Relaxed structures from a DFT study of interstitial H in amorphous In-Ga-Zn oxide (In:Ga:Zn = 1:1:4)

They can include metastable forms and reference structures, such as a clean host or a free molecule. Learned potentials proposed many of the starting structures, and made any amorphous part.

A periodic cell (Ga12HIn12O84Zn48, charge +1), relaxed in r2SCAN:
157
Lattice="12.5053 0 0 0 12.5053 0 0 0 12.5053" pbc="T T T"
O 0.504 7.79 0.054
O 1.123 1.913 0.237
Zn 11.135 7.335 0.376
Ga 3.686 5.158 0.614
In 7.799 5.467 0.577
O 9.917 5.7 0.578
Zn 3.667 8.493 0.593
O 5.134 10.89 0.609
O 5.577 8.016 0.805
Zn 1.195 9.45 0.752
Zn 6.625 9.679 0.819
O 10.516 12.078 0.774
O 1.784 5.269 1.03
O 6.062 2.741 1.101
Ga 7.451 1.543 1.218
In 10.862 1.735 1.212
O 0.555 11.175 1.16
Zn 1.171 3.478 1.434
Zn 1.35 0.427 1.559
O 8.974 2.402 1.788
O 3.149 0.834 2.024
O 11.769 3.52 2.116
Zn 1.141 6.812 2.128
O 2.398 8.399 2.053
In 4.828 12.227 2.113
Zn 10.707 5.106 2.315
O 11.667 6.827 2.279
O 4.304 5.177 2.397
O 7.075 5.825 2.449
O 6.792 0.375 2.527
Zn 5.929 4.012 2.535
Zn 5.44 6.883 2.454
O 7.356 10.118 2.621
H 7.282 11.107 2.638
O 12.239 0.844 2.694
In 11.481 11.366 2.743
O 1.838 3.236 3.382
O 11.956 9.398 3.394
Zn 8.859 3.163 3.629
Ga 10.973 7.854 3.64
O 9.127 8.065 3.679
Zn 2.955 1.677 3.809
Zn 2.959 4.798 3.885
O 9.571 4.974 3.897
Zn 2.973 8.179 3.894
O 4.883 11.25 3.914
O 9.715 11.252 3.928
In 12.285 2.715 3.999
O 6.969 3.25 3.969
Zn 8.142 6.295 4.019
O 4.959 7.914 4.033
O 1.805 6.455 4.117
Ga 8.639 9.78 4.131
Zn 6.335 1.377 4.176
Zn 5.819 9.64 4.188
O 10.162 1.96 4.406
O 4.63 2.135 4.658
Zn 9.192 0.344 4.828
Zn 0.64 9.642 4.924
O 2.537 0.318 5.21
O 11.347 6.884 5.156
O 2.587 9.568 5.204
Zn 3.597 11.238 5.305
O 12.363 11.371 5.342
Zn 5.829 3.981 5.397
O 7.326 10.026 5.378
O 12.222 4.425 5.451
O 4.145 5.116 5.468
O 6.873 5.821 5.491
Ga 0.575 6.211 5.517
O 7.452 0.698 5.665
Zn 10.306 5.01 5.739
Zn 5.121 6.854 5.72
O 0.023 1.799 5.852
Ga 0.922 0.204 6.051
O 0.665 8.166 6.306
Zn 10.669 1.965 6.368
O 9.883 9.308 6.415
Zn 4.156 1.865 6.488
Zn 10.847 11.035 6.513
In 6.68 11.582 6.742
Zn 11.262 8.005 6.809
O 9.402 3.358 6.88
O 4.809 10.639 6.912
O 9.898 0.244 6.971
O 2.487 2.936 6.994
Zn 0.556 3.422 7.039
O 5.961 2.926 7.058
Zn 3.109 4.746 7.058
Ga 7.661 6.077 7.143
O 9.499 6.269 7.082
O 1.268 5.633 7.242
In 2.427 8.771 7.22
O 4.252 7.711 7.302
O 7.071 7.816 7.358
In 7.809 1.959 7.48
Ga 8.502 8.941 7.54
O 1.134 0.2 7.852
O 4.065 0.835 8.137
O 7.405 10.242 8.218
Zn 2.27 1.605 8.432
In 5.606 9.046 8.393
O 11.386 10.777 8.382
Zn 3.809 11.487 8.419
O 6.875 0.321 8.554
O 12.002 2.946 8.63
O 7.057 5.145 8.574
Zn 10.183 3.56 8.699
Zn 5.586 3.89 8.707
O 2.345 10.29 8.67
O 11.787 7.519 8.755
O 3.896 4.857 8.892
Ga 0.792 6.416 8.874
Zn 10.092 6.594 8.924
In 10.336 0.151 9.079
Zn 3.913 6.746 9.125
Zn 0.623 11.409 9.122
O 2.147 7.653 9.187
O 9.117 1.937 9.265
O 9.157 8.359 9.287
Zn 5.277 0.964 9.671
O 9.924 5.037 9.924
In 11.008 9.406 9.917
O 5.226 10.759 9.862
Zn 7.362 11.295 9.879
O 5.251 7.762 10.031
O 2.066 2.351 10.155
O 6.075 2.664 10.168
Zn 7.939 5.254 10.197
Zn 2.698 4.168 10.264
O 1.05 5.285 10.31
Zn 1.947 9.223 10.343
O 9.354 11.282 10.266
O 12.024 0.28 10.393
In 0.061 2.299 10.604
Zn 7.967 2.136 10.812
O 0.257 10.181 10.764
Ga 8.515 8.485 11.117
O 4.082 0.394 11.206
O 7.577 6.922 11.439
Ga 4.318 11.092 11.473
O 8.112 3.958 11.655
Zn 10.145 4.311 11.736
Ga 5.551 7.018 11.661
O 10.24 8.57 11.733
O 7.67 9.992 11.748
O 10.967 2.647 11.837
Zn 1.514 6.379 11.816
Zn 2.914 1.732 11.924
Zn 5.575 3.379 11.865
O 2.956 9.837 11.857
O 3.583 3.66 12.007
O 3.525 6.733 12.046
Zn 12.049 11.629 11.991
O 7.782 0.707 12.109
Zn 8.974 11.65 12.147
O 5.696 5.32 12.41

A periodic cell (Ga12HIn12O84Zn48, charge +1), relaxed in HSE06:
157
Lattice="12.5053 0 0 0 12.5053 0 0 0 12.5053" pbc="T T T"
O 0.507 7.778 0.052
O 1.136 1.894 0.254
Zn 11.14 7.324 0.384
Ga 3.686 5.158 0.601
In 7.805 5.491 0.564
O 9.916 5.697 0.585
Zn 3.658 8.482 0.569
O 5.146 10.909 0.607
Zn 1.197 9.448 0.731
O 5.564 8.016 0.797
Zn 6.614 9.671 0.84
O 10.499 12.08 0.761
O 1.788 5.255 1.026
O 6.073 2.759 1.1
O 0.531 11.165 1.138
Ga 7.439 1.546 1.234
In 10.856 1.735 1.216
Zn 1.165 3.463 1.446
Zn 1.337 0.413 1.566
O 8.976 2.369 1.811
O 2.396 8.402 2.036
O 3.131 0.772 2.082
O 11.765 3.508 2.137
Zn 1.145 6.81 2.115
In 4.818 12.203 2.129
Zn 10.717 5.108 2.321
O 11.667 6.835 2.283
O 4.305 5.176 2.378
O 7.085 5.834 2.43
Zn 5.438 6.876 2.438
O 6.758 0.384 2.531
Zn 5.943 4.025 2.525
O 7.349 10.13 2.633
O 12.207 0.822 2.687
H 7.265 11.113 2.652
In 11.441 11.354 2.675
O 1.831 3.216 3.394
O 11.941 9.423 3.396
Zn 8.861 3.16 3.637
Ga 10.979 7.869 3.635
O 9.136 8.079 3.678
Zn 2.953 1.657 3.835
Zn 2.957 4.791 3.87
O 9.567 4.975 3.895
Zn 2.976 8.182 3.873
O 4.866 11.215 3.907
O 9.717 11.254 3.903
In 12.28 2.7 4.004
O 6.965 3.26 3.97
Zn 8.144 6.297 4.01
O 4.958 7.905 4.021
O 1.807 6.45 4.106
Ga 8.64 9.791 4.117
Zn 6.337 1.387 4.187
Zn 5.827 9.627 4.198
O 10.167 1.966 4.427
O 4.629 2.123 4.676
Zn 9.214 0.338 4.83
Zn 0.633 9.655 4.928
O 11.361 6.888 5.137
O 2.583 9.556 5.195
O 2.54 0.314 5.265
Zn 3.588 11.227 5.296
Zn 5.833 3.979 5.406
O 12.224 4.425 5.447
O 7.338 10.029 5.37
O 12.382 11.354 5.431
O 4.144 5.106 5.461
O 6.879 5.835 5.497
Ga 0.58 6.21 5.503
O 7.465 0.687 5.662
Zn 10.312 4.997 5.729
Zn 5.113 6.841 5.702
O 0.026 1.799 5.848
Ga 0.92 0.209 6.09
O 0.673 8.161 6.305
Zn 10.674 1.951 6.385
O 9.894 9.302 6.444
Zn 4.143 1.869 6.503
Zn 10.858 11.022 6.566
In 6.691 11.573 6.722
Zn 11.265 7.987 6.79
O 9.389 3.337 6.882
O 4.83 10.634 6.908
O 9.91 0.232 6.991
O 2.479 2.939 7.015
Zn 0.551 3.424 7.035
O 5.968 2.932 7.065
Zn 3.109 4.742 7.055
Ga 7.673 6.087 7.141
O 9.512 6.255 7.074
O 1.276 5.639 7.225
In 2.435 8.771 7.2
O 4.263 7.727 7.289
O 7.105 7.822 7.38
In 7.802 1.955 7.468
Ga 8.527 8.951 7.578
O 1.08 0.237 7.892
O 4.042 0.831 8.148
O 7.4 10.243 8.203
Zn 2.264 1.606 8.449
In 5.626 9.037 8.376
O 11.344 10.752 8.45
Zn 3.842 11.474 8.416
O 6.841 0.335 8.502
O 11.989 2.968 8.632
O 7.071 5.165 8.574
O 2.343 10.303 8.623
Zn 10.159 3.547 8.701
Zn 5.605 3.912 8.706
O 11.8 7.497 8.751
O 3.904 4.869 8.884
Ga 0.822 6.42 8.854
Zn 10.097 6.579 8.909
In 10.288 0.128 9.098
Zn 3.923 6.759 9.112
Zn 0.596 11.41 9.12
O 2.159 7.671 9.16
O 9.094 1.929 9.26
O 9.186 8.36 9.304
Zn 5.261 0.996 9.659
Zn 7.319 11.339 9.835
O 9.916 5.036 9.922
In 11.098 9.303 9.913
O 5.244 10.763 9.868
O 5.259 7.772 10.023
O 2.03 2.367 10.164
O 6.074 2.677 10.168
Zn 7.94 5.271 10.205
Zn 2.7 4.171 10.252
O 1.072 5.307 10.29
Zn 1.996 9.258 10.307
O 9.238 11.346 10.267
O 11.972 0.282 10.395
In 0.032 2.284 10.58
Zn 7.957 2.14 10.818
O 0.284 10.176 10.758
Ga 8.549 8.503 11.13
O 4.072 0.398 11.196
O 7.594 6.942 11.44
Ga 4.335 11.11 11.477
O 8.112 3.97 11.663
Zn 10.138 4.311 11.733
Ga 5.563 7.031 11.653
O 10.281 8.564 11.718
Zn 1.519 6.37 11.816
O 2.981 9.846 11.841
O 7.717 9.964 11.829
Zn 2.899 1.743 11.904
O 11.004 2.671 11.867
Zn 5.585 3.395 11.869
O 3.594 3.667 11.994
O 3.53 6.725 12.034
Zn 12.029 11.624 11.976
O 7.763 0.728 12.128
Zn 8.927 11.65 12.158
O 5.712 5.339 12.397

A periodic cell (Ga12In12O84Zn48), relaxed in r2SCAN:
156
Lattice="12.5053 0 0 0 12.5053 0 0 0 12.5053" pbc="T T T"
O 0.484 7.776 0.039
O 1.171 1.87 0.256
Zn 11.102 7.37 0.401
Zn 3.601 8.463 0.542
Ga 3.684 5.16 0.602
In 7.779 5.404 0.586
O 9.906 5.699 0.569
O 5.101 10.88 0.624
O 10.501 12.109 0.737
O 5.491 8.007 0.767
Zn 1.142 9.414 0.801
Zn 6.615 9.668 0.836
O 1.774 5.247 1.026
O 6.12 2.863 1.079
O 0.536 11.159 1.141
Ga 7.45 1.606 1.213
In 10.864 1.744 1.198
Zn 1.19 3.447 1.423
Zn 1.398 0.384 1.567
O 8.988 2.477 1.746
O 3.198 0.66 2.115
O 11.786 3.518 2.114
Zn 1.128 6.772 2.133
O 2.373 8.37 2.051
In 4.947 12.117 2.223
Zn 10.707 5.102 2.293
O 11.664 6.827 2.289
O 4.285 5.207 2.394
O 7.056 5.852 2.439
O 6.797 0.503 2.544
Zn 5.447 6.955 2.452
Zn 5.909 4.065 2.559
O 12.255 0.835 2.674
O 7.074 9.684 2.656
In 11.471 11.364 2.707
O 1.859 3.207 3.373
O 11.973 9.399 3.377
Zn 8.846 3.165 3.612
Ga 10.986 7.863 3.663
O 9.156 8.043 3.691
O 9.622 11.231 3.724
Zn 2.963 1.633 3.801
Ga 8.497 9.78 3.783
Zn 2.974 4.779 3.893
O 9.572 4.965 3.879
Zn 2.926 8.142 3.908
In 12.3 2.701 3.978
O 6.96 3.287 3.974
Zn 8.15 6.303 3.99
O 1.791 6.424 4.122
O 4.89 7.886 4.074
Zn 5.791 9.601 4.142
Zn 6.29 1.433 4.179
O 5.045 11.357 4.152
O 10.117 1.891 4.338
Zn 9.077 0.291 4.656
O 4.595 2.191 4.678
Zn 0.599 9.642 4.952
O 2.512 0.306 5.227
O 11.352 6.868 5.166
O 2.556 9.568 5.194
Zn 3.561 11.222 5.332
O 12.311 11.38 5.326
Zn 5.828 3.998 5.418
O 12.22 4.403 5.433
O 7.451 10.002 5.366
O 4.132 5.117 5.497
O 6.88 5.801 5.47
Ga 0.568 6.196 5.527
O 7.423 0.689 5.629
Zn 10.304 5.003 5.721
O 12.49 1.786 5.832
Zn 5.124 6.853 5.755
Ga 0.886 0.194 6.045
Zn 10.608 1.912 6.28
O 0.66 8.16 6.317
O 9.977 9.298 6.396
Zn 4.135 1.882 6.497
Zn 10.801 11.057 6.52
In 6.541 11.627 6.677
O 9.392 3.339 6.832
Zn 11.244 7.952 6.858
Ga 8.266 9.12 6.894
O 4.754 10.586 6.942
O 9.832 0.251 6.975
O 2.461 2.93 7.003
Zn 0.523 3.401 7.029
O 5.973 2.919 7.066
Zn 3.082 4.746 7.076
Ga 7.671 6.086 7.12
O 9.501 6.24 7.071
O 7.02 7.822 7.208
In 2.417 8.769 7.234
O 1.239 5.619 7.253
O 4.229 7.702 7.336
In 7.826 1.919 7.45
O 1.085 0.199 7.846
O 4.047 0.799 8.113
O 7.389 10.245 8.078
Zn 2.254 1.575 8.42
In 5.641 9.011 8.411
O 11.349 10.822 8.382
O 6.845 0.31 8.518
Zn 3.8 11.451 8.47
O 11.973 2.944 8.616
Zn 10.161 3.592 8.648
O 7.02 5.223 8.574
Zn 5.597 3.912 8.696
O 2.303 10.287 8.685
O 11.745 7.504 8.769
O 3.888 4.854 8.898
Ga 0.738 6.404 8.885
Zn 9.97 6.695 8.942
In 10.329 0.185 9.07
Zn 0.587 11.396 9.119
Zn 3.865 6.748 9.16
O 2.1 7.64 9.203
O 9.099 1.961 9.25
O 9.083 8.363 9.411
Zn 5.277 0.96 9.639
Zn 7.38 11.244 9.784
O 9.916 5.062 9.876
In 10.861 9.46 9.906
O 5.244 10.726 9.864
O 5.265 7.725 10.019
O 2.056 2.343 10.134
O 6.052 2.665 10.15
Zn 7.936 5.311 10.187
Zn 2.69 4.165 10.264
O 1.016 5.247 10.303
O 9.319 11.322 10.256
O 12.01 0.3 10.393
Zn 1.853 9.21 10.359
In 0.051 2.317 10.576
O 0.167 10.169 10.739
Zn 7.949 2.151 10.796
O 4.068 0.366 11.146
Ga 8.504 8.483 11.195
O 7.562 6.91 11.503
Ga 4.317 11.074 11.479
O 8.116 3.974 11.605
Zn 10.147 4.347 11.686
Ga 5.551 7.011 11.661
Zn 5.548 3.384 11.839
Zn 1.473 6.345 11.811
O 2.931 9.835 11.825
O 7.636 10.015 11.761
Zn 2.913 1.701 11.876
O 11.014 2.707 11.85
O 10.21 8.685 11.866
O 3.56 3.639 12.01
O 3.476 6.7 11.993
Zn 12.016 11.614 11.975
O 7.772 0.751 12.116
Zn 8.914 11.655 12.15
O 5.66 5.311 12.394

A periodic cell (Ga12HIn12O84Zn48, net moment 1 μB), relaxed in r2SCAN:
157
Lattice="12.5053 0 0 0 12.5053 0 0 0 12.5053" pbc="T T T"
O 1.156 1.92 0.252
Zn 11.154 7.386 0.415
Zn 3.611 8.451 0.512
O 5.176 10.907 0.492
Ga 3.693 5.149 0.637
In 7.789 5.402 0.628
O 9.916 5.713 0.614
O 5.504 8.004 0.807
Zn 1.145 9.419 0.781
Zn 6.628 9.671 0.827
O 10.527 12.095 0.759
O 6.143 2.848 1.112
O 1.786 5.28 1.078
In 10.845 1.735 1.234
O 0.569 11.171 1.162
Ga 7.398 1.524 1.305
Zn 1.167 3.482 1.459
Zn 1.377 0.426 1.557
O 8.956 2.337 1.863
O 3.191 0.753 2.048
O 2.383 8.399 2.043
O 11.763 3.52 2.14
In 4.83 12.05 2.119
Zn 10.731 5.13 2.337
Zn 1.224 6.761 2.332
O 11.722 6.843 2.286
O 4.296 5.159 2.428
O 7.054 5.807 2.487
Zn 5.424 6.896 2.474
O 6.613 0.465 2.628
Zn 5.915 4.013 2.614
O 7.203 9.805 2.614
O 12.264 0.853 2.693
In 11.528 11.372 2.748
O 1.834 3.215 3.39
O 11.994 9.397 3.399
O 4.41 10.631 3.579
Zn 8.851 3.144 3.675
Ga 11.011 7.856 3.667
O 9.178 8.073 3.701
Zn 3.244 8.875 3.682
Zn 2.95 1.67 3.765
Ga 8.591 9.841 3.786
O 9.697 11.296 3.789
Zn 2.977 4.792 3.946
O 9.557 4.961 3.898
In 12.289 2.711 4.024
O 6.952 3.185 4.034
Zn 8.164 6.332 4.007
O 4.954 7.881 4.074
Zn 5.952 9.568 4.093
O 1.729 6.287 4.176
Zn 6.215 1.383 4.316
O 10.187 1.962 4.443
O 4.546 2.33 4.674
Zn 9.218 0.327 4.818
H 5.217 0.091 5.011
Zn 0.612 9.609 4.98
O 2.583 0.336 5.188
O 11.329 6.85 5.171
O 2.537 9.679 5.314
O 7.461 10.085 5.336
Zn 3.701 11.288 5.295
O 12.357 11.387 5.318
Zn 5.874 4.048 5.462
O 12.165 4.374 5.512
O 6.901 5.812 5.493
O 4.156 5.118 5.555
Ga 0.541 6.16 5.561
O 7.528 0.755 5.707
Zn 5.076 6.881 5.747
Zn 10.271 4.999 5.758
O 0.062 1.774 5.872
Ga 0.962 0.179 6.033
O 0.639 8.13 6.336
Zn 10.701 1.973 6.394
O 9.984 9.324 6.391
Zn 4.123 1.939 6.513
Zn 10.874 11.056 6.539
In 6.593 11.727 6.787
O 9.42 3.367 6.913
Zn 11.215 7.933 6.866
Ga 8.265 9.17 6.864
O 4.817 10.647 6.871
O 9.915 0.267 6.989
O 5.98 2.94 7.096
O 2.482 2.954 7.064
Zn 0.546 3.408 7.079
Zn 3.085 4.78 7.123
Ga 7.669 6.133 7.149
O 9.501 6.277 7.101
O 7.022 7.87 7.185
In 2.397 8.738 7.25
O 1.217 5.589 7.303
O 4.242 7.727 7.368
In 7.847 1.994 7.53
O 1.239 0.123 7.828
O 4.1 0.808 8.102
O 7.423 10.271 8.093
In 5.651 9.03 8.418
O 11.381 10.83 8.4
Zn 3.756 11.463 8.386
Zn 2.289 1.57 8.459
O 6.905 0.347 8.605
O 11.977 2.876 8.644
O 7.034 5.25 8.603
Zn 10.196 3.597 8.733
Zn 5.604 3.935 8.736
O 2.339 10.244 8.717
O 11.747 7.506 8.792
O 3.902 4.879 8.942
Ga 0.725 6.388 8.933
Zn 9.974 6.701 8.976
In 10.365 0.2 9.1
Zn 0.625 11.395 9.132
Zn 3.88 6.775 9.211
O 2.097 7.613 9.227
O 9.124 1.968 9.317
O 9.094 8.369 9.436
Zn 5.285 0.97 9.663
O 5.241 10.733 9.794
Zn 7.418 11.217 9.839
O 9.94 5.078 9.93
In 10.872 9.469 9.93
O 5.297 7.743 10.051
O 2.073 2.356 10.155
O 6.075 2.675 10.181
Zn 7.951 5.292 10.222
Zn 2.699 4.178 10.298
O 9.37 11.331 10.289
O 12.058 0.307 10.404
O 1.004 5.23 10.356
Zn 1.821 9.17 10.388
In 0.074 2.323 10.642
O 0.175 10.193 10.748
Zn 7.968 2.13 10.875
O 4.041 0.361 11.122
Ga 8.523 8.469 11.218
Ga 4.308 11.058 11.399
O 7.58 6.901 11.539
O 8.138 3.969 11.651
Zn 10.169 4.359 11.742
Ga 5.577 7.007 11.69
O 7.644 10.013 11.729
O 2.94 9.828 11.816
Zn 2.926 1.709 11.905
O 10.984 2.687 11.876
Zn 5.57 3.383 11.877
Zn 1.466 6.331 11.877
O 10.22 8.69 11.897
O 3.576 3.637 12.039
O 3.494 6.683 12.008
Zn 12.027 11.62 11.991
O 7.763 0.718 12.187
Zn 8.938 11.646 12.182
O 5.677 5.309 12.432
O 0.494 7.842 12.426

A periodic cell (Ga12HIn12O84Zn48, net moment 1 μB), relaxed in HSE06:
157
Lattice="12.5053 0 0 0 12.5053 0 0 0 12.5053" pbc="T T T"
O 1.162 1.938 0.239
Zn 11.169 7.407 0.401
Zn 3.621 8.44 0.477
O 5.131 10.87 0.497
Ga 3.685 5.15 0.625
In 7.837 5.465 0.621
O 9.946 5.723 0.613
Zn 1.171 9.427 0.734
O 5.511 8.003 0.793
Zn 6.62 9.683 0.828
O 10.528 12.106 0.754
O 6.11 2.792 1.116
O 1.789 5.275 1.073
O 0.549 11.164 1.136
In 10.822 1.734 1.244
Ga 7.382 1.489 1.271
Zn 1.336 0.414 1.497
Zn 1.14 3.489 1.455
O 8.926 2.282 1.895
O 3.17 0.748 1.977
O 2.393 8.393 2.007
In 4.78 12.028 2.102
O 11.75 3.514 2.158
Zn 10.746 5.15 2.348
Zn 1.229 6.771 2.318
O 11.733 6.858 2.276
O 4.299 5.174 2.406
Zn 5.942 4.059 2.527
O 7.081 5.82 2.473
Zn 5.446 6.904 2.455
O 6.59 0.402 2.566
O 7.211 9.79 2.612
O 12.245 0.85 2.689
In 11.503 11.366 2.7
O 1.843 3.227 3.406
O 11.983 9.419 3.391
Ga 11.02 7.874 3.646
Zn 3.265 8.818 3.646
O 4.419 10.662 3.609
Zn 2.789 1.609 3.669
Zn 8.822 3.152 3.667
O 9.194 8.098 3.686
Ga 8.59 9.857 3.784
O 9.694 11.308 3.779
Zn 2.99 4.83 3.926
O 9.542 4.951 3.892
In 12.26 2.711 4.029
O 6.856 3.238 4.034
Zn 8.198 6.374 3.985
O 4.981 7.877 4.065
Zn 5.954 9.59 4.088
Zn 6.411 1.365 4.21
O 1.731 6.29 4.175
O 10.161 1.98 4.475
Zn 9.245 0.312 4.867
O 4.56 1.568 4.868
O 2.468 0.161 4.994
Zn 0.565 9.582 5.002
H 4.016 0.777 5.076
O 11.32 6.835 5.128
O 2.492 9.501 5.287
O 7.463 10.095 5.338
Zn 3.559 11.107 5.307
O 12.334 11.353 5.377
Zn 6.059 4.178 5.524
O 12.172 4.37 5.506
O 4.233 5.056 5.525
O 6.983 5.905 5.523
Ga 0.531 6.169 5.551
O 7.481 0.71 5.718
Zn 10.273 4.989 5.75
Zn 5.09 6.894 5.746
O 0.088 1.773 5.863
Ga 0.945 0.157 6.016
Zn 10.731 1.986 6.414
O 0.59 8.085 6.36
O 9.964 9.318 6.422
Zn 10.846 11.044 6.569
Zn 4.34 2.163 6.767
O 4.789 10.731 6.815
In 6.578 11.732 6.85
O 9.426 3.371 6.927
Zn 11.155 7.876 6.861
Ga 8.242 9.204 6.863
O 9.894 0.293 7.004
O 2.551 2.956 7.025
O 6.082 3.021 7.113
Zn 0.588 3.424 7.063
Zn 3.108 4.813 7.103
O 9.561 6.294 7.132
Ga 7.732 6.201 7.194
O 7.025 7.9 7.227
O 1.239 5.576 7.289
In 2.358 8.669 7.259
O 4.244 7.734 7.365
In 7.914 1.948 7.535
O 1.341 0.09 7.784
O 7.392 10.272 8.116
O 4.139 0.826 8.169
Zn 2.308 1.58 8.439
In 5.634 9.023 8.45
O 11.371 10.856 8.416
Zn 3.726 11.471 8.364
O 6.933 0.357 8.635
O 12.016 2.882 8.629
O 7.09 5.303 8.628
Zn 10.23 3.594 8.736
O 2.321 10.212 8.672
Zn 5.679 3.999 8.798
O 11.773 7.498 8.81
O 3.931 4.873 8.921
Ga 0.732 6.367 8.927
Zn 10.024 6.7 9.032
In 10.37 0.196 9.119
Zn 0.63 11.4 9.096
Zn 3.888 6.768 9.226
O 2.105 7.587 9.222
O 9.161 1.965 9.326
O 9.123 8.367 9.461
Zn 5.311 0.961 9.731
O 5.192 10.722 9.776
O 9.966 5.062 9.949
In 10.881 9.478 9.932
Zn 7.438 11.211 9.863
O 2.078 2.348 10.144
O 5.312 7.723 10.059
O 6.105 2.691 10.192
Zn 2.715 4.167 10.278
O 1.024 5.216 10.345
Zn 7.994 5.301 10.255
O 9.395 11.323 10.3
O 12.079 0.318 10.378
Zn 1.807 9.168 10.357
In 0.086 2.322 10.637
O 0.173 10.197 10.729
Zn 7.994 2.15 10.873
O 4.061 0.357 11.169
Ga 8.539 8.496 11.228
Ga 4.287 11.049 11.394
O 7.602 6.925 11.548
O 8.157 3.979 11.691
Ga 5.596 6.998 11.696
O 7.634 10.027 11.721
Zn 10.193 4.348 11.76
O 2.921 9.817 11.796
Zn 2.94 1.726 11.912
O 11.013 2.677 11.895
Zn 5.593 3.4 11.889
Zn 1.471 6.322 11.868
O 10.222 8.731 11.917
O 3.599 3.65 12.023
O 3.512 6.665 11.992
Zn 12.021 11.624 11.964
O 7.77 0.713 12.158
Zn 8.946 11.641 12.188
O 0.503 7.84 12.394
O 5.716 5.314 12.451

A periodic cell (Ga12HIn12O84Zn48, charge -1), relaxed in r2SCAN:
157
Lattice="12.5053 0 0 0 12.5053 0 0 0 12.5053" pbc="T T T"
O 1.145 1.916 0.246
Zn 11.154 7.382 0.419
Zn 3.604 8.452 0.509
O 5.182 10.927 0.51
Ga 3.689 5.153 0.635
In 7.784 5.393 0.623
O 9.917 5.71 0.606
O 5.495 8.01 0.796
Zn 1.138 9.42 0.773
Zn 6.622 9.675 0.825
O 10.517 12.099 0.755
O 6.151 2.866 1.114
O 1.781 5.282 1.073
In 10.844 1.732 1.231
O 0.565 11.17 1.173
Ga 7.398 1.533 1.309
Zn 1.169 3.481 1.45
Zn 1.378 0.426 1.559
O 8.96 2.348 1.859
O 3.194 0.761 2.023
O 2.37 8.396 2.035
O 11.764 3.521 2.129
In 4.836 12.062 2.145
Zn 10.734 5.132 2.329
Zn 1.227 6.757 2.338
O 11.724 6.845 2.289
O 4.293 5.167 2.421
O 7.058 5.84 2.47
Zn 5.42 6.905 2.468
O 6.621 0.474 2.635
Zn 5.911 4.023 2.626
O 7.206 9.8 2.604
O 12.268 0.854 2.687
In 11.544 11.372 2.772
O 1.839 3.208 3.371
O 12.003 9.391 3.413
O 4.391 10.621 3.56
Zn 3.001 1.679 3.749
Zn 8.877 3.16 3.676
Ga 11.014 7.852 3.677
O 9.184 8.067 3.695
Zn 3.24 8.904 3.662
Ga 8.591 9.834 3.778
O 9.701 11.291 3.78
Zn 2.975 4.773 3.948
O 9.578 4.986 3.899
In 12.304 2.722 4.015
O 6.997 3.275 4.028
Zn 8.15 6.321 4.014
O 4.941 7.884 4.062
Zn 5.942 9.573 4.076
O 1.728 6.279 4.175
Zn 6.299 1.433 4.318
O 10.211 1.964 4.421
O 4.59 2.326 4.647
Zn 9.226 0.327 4.804
Zn 0.622 9.604 4.995
O 2.609 0.355 5.207
O 11.35 6.873 5.195
O 2.542 9.691 5.303
O 7.451 10.065 5.306
Zn 3.746 11.285 5.327
O 12.367 11.395 5.3
H 5.25 12.373 5.39
Zn 5.836 4.015 5.455
O 12.175 4.384 5.507
O 4.136 5.108 5.544
O 6.877 5.83 5.492
Ga 0.558 6.169 5.575
O 7.582 0.774 5.698
Zn 5.051 6.861 5.723
Zn 10.283 5.006 5.763
O 0.074 1.785 5.858
Ga 0.975 0.189 6.022
Zn 4.08 1.849 6.44
Zn 10.712 1.977 6.376
O 0.68 8.139 6.367
O 9.99 9.335 6.383
Zn 10.89 11.064 6.539
In 6.452 11.748 6.734
Ga 8.259 9.212 6.842
O 9.436 3.368 6.901
Zn 11.247 7.973 6.878
O 9.971 0.274 6.998
O 4.735 10.45 7.015
O 2.484 2.938 7.057
O 5.989 2.927 7.094
Zn 0.552 3.409 7.079
Zn 3.097 4.759 7.126
Ga 7.657 6.14 7.141
O 9.49 6.266 7.095
O 7.058 7.886 7.215
In 2.469 8.775 7.246
O 1.221 5.579 7.311
O 4.237 7.636 7.367
In 7.854 1.971 7.495
O 1.183 0.145 7.827
O 7.406 10.327 8.036
O 4.075 0.781 8.095
In 5.66 9.016 8.41
O 11.382 10.805 8.406
Zn 2.284 1.56 8.452
Zn 3.77 11.438 8.456
O 6.864 0.355 8.573
O 11.977 2.895 8.649
O 7.015 5.266 8.602
Zn 10.186 3.598 8.722
Zn 5.609 3.919 8.717
O 2.301 10.256 8.745
O 11.746 7.508 8.798
Ga 0.738 6.403 8.927
O 3.903 4.855 8.951
Zn 9.964 6.709 8.955
In 10.369 0.197 9.095
Zn 0.617 11.391 9.132
Zn 3.884 6.754 9.199
O 2.109 7.619 9.237
O 9.113 1.965 9.304
O 9.092 8.375 9.448
Zn 5.27 0.981 9.644
O 5.272 10.736 9.839
Zn 7.408 11.252 9.783
O 9.934 5.085 9.918
In 10.874 9.462 9.94
O 5.286 7.744 10.049
O 2.068 2.349 10.153
O 6.064 2.675 10.188
Zn 7.945 5.296 10.211
Zn 2.691 4.17 10.298
O 9.346 11.342 10.276
O 12.051 0.305 10.408
O 1.005 5.236 10.351
Zn 1.817 9.172 10.397
In 0.068 2.322 10.635
O 0.165 10.194 10.774
Zn 7.956 2.129 10.86
O 4.033 0.366 11.119
Ga 8.522 8.472 11.228
Ga 4.32 11.07 11.42
O 7.578 6.901 11.538
O 8.137 3.971 11.638
Zn 10.165 4.361 11.727
Ga 5.574 7.01 11.684
O 2.941 9.84 11.825
O 7.659 10.013 11.751
Zn 2.918 1.705 11.909
O 10.981 2.69 11.872
Zn 5.558 3.38 11.879
Zn 1.467 6.334 11.871
O 10.221 8.687 11.906
O 3.566 3.635 12.046
O 3.49 6.684 12.009
Zn 12.013 11.62 12.001
O 7.762 0.731 12.189
Zn 8.921 11.645 12.175
O 5.671 5.31 12.42
O 0.488 7.842 12.417
